Relaxed surfaces of InCMn3 (Pm-3m)

Miller indices refer to the conventional cell with roughly a = 3.9 Å. A slab's termination, or an adsorbate's site, needn't be the most stable one. Unless it was free, the lattice is the bulk crystal's, which may come from another functional.

A (100) slab (2 C, 2 In and 6 Mn atoms, net moment 17.5 μB), relaxed in RPBE with the first 5 atoms held:
10
Lattice="4.0546 0 0 0 4.0546 0 0 0 20.4219" pbc="T T F"
In 0 0 5.728
Mn 2.027 2.027 5.97
Mn 2.027 0 7.947
Mn 0 2.027 7.947
C 2.027 2.027 7.947
In 0 0 9.943
Mn 2.027 2.027 9.944
Mn 2.027 0 11.872
Mn 0 2.027 11.872
C 2.027 2.027 12.09

A (100) slab with H added as an adsorbate (4 C, 1 H, 4 In and 12 Mn atoms, net moment 34.8 μB), relaxed in RPBE with the first 10 atoms held:
21
Lattice="4.0546 4.0546 0 -4.0546 4.0546 0 0 0 20.4219" pbc="T T F"
In 0 0 5.728
In 0 4.055 5.728
Mn -2.027 2.027 5.97
Mn 2.027 2.027 5.97
C -2.027 2.027 7.947
Mn 0 2.027 7.947
C 2.027 2.027 7.947
Mn -2.027 4.055 7.947
Mn 2.027 4.055 7.947
Mn 0 6.082 7.947
In -0.001 0.001 9.887
Mn -2.026 2.026 9.966
Mn 2.024 2.031 9.966
In 0.002 4.053 10.009
Mn -2.08 4.059 11.927
Mn -0.005 6.135 11.927
Mn -0.005 1.967 11.956
Mn 2.087 4.06 11.956
C -2.036 2.036 12.103
C 2.026 2.029 12.103
H -0.051 0.051 12.523

A (100) slab with CH3 added as an adsorbate (5 C, 3 H, 4 In and 12 Mn atoms, net moment 34.6 μB), relaxed in RPBE with the first 10 atoms held:
24
Lattice="4.0546 4.0546 0 -4.0546 4.0546 0 0 0 20.4219" pbc="T T F"
C -2.027 2.027 5.796
C 2.027 2.027 5.796
Mn 0 2.027 5.997
Mn -2.027 4.055 5.997
Mn 2.027 4.055 5.997
Mn 0 6.082 5.997
In 0 0 7.947
Mn -2.027 2.027 7.947
Mn 2.027 2.027 7.947
In 0 4.055 7.947
Mn 0.015 2.027 9.942
Mn 2.027 4.036 9.938
Mn -2.027 4.066 9.945
Mn -0.015 6.081 9.942
C 2.027 6.079 9.905
C -2.027 6.078 9.993
Mn 2.027 6.078 11.847
In 0.007 4.054 12.032
In 4.048 4.054 12.032
Mn -2.027 6.062 12.104
C -2.027 6 14.205
H 1.14 2.449 14.616
H -2.027 4.968 14.585
H -1.14 6.504 14.616

A (100) slab (4 C, 4 In and 12 Mn atoms, net moment 35.1 μB), relaxed in RPBE with the first 10 atoms held:
20
Lattice="4.0546 4.0546 0 -4.0546 4.0546 0 0 0 20.4219" pbc="T T F"
C -2.027 2.027 5.796
C 2.027 2.027 5.796
Mn 0 2.027 5.997
Mn -2.027 4.055 5.997
Mn 2.027 4.055 5.997
Mn 0 6.082 5.997
In 0 0 7.947
Mn -2.027 2.027 7.947
Mn 2.027 2.027 7.947
In 0 4.055 7.947
C -2.027 2.027 9.943
C 2.027 2.027 9.943
Mn 0 2.027 9.955
Mn -2.027 4.054 9.955
Mn 2.027 4.054 9.955
Mn 0 6.082 9.955
Mn -2.027 2.027 11.916
Mn 2.027 2.027 11.917
In 0 0 12.172
In 0 4.054 12.172
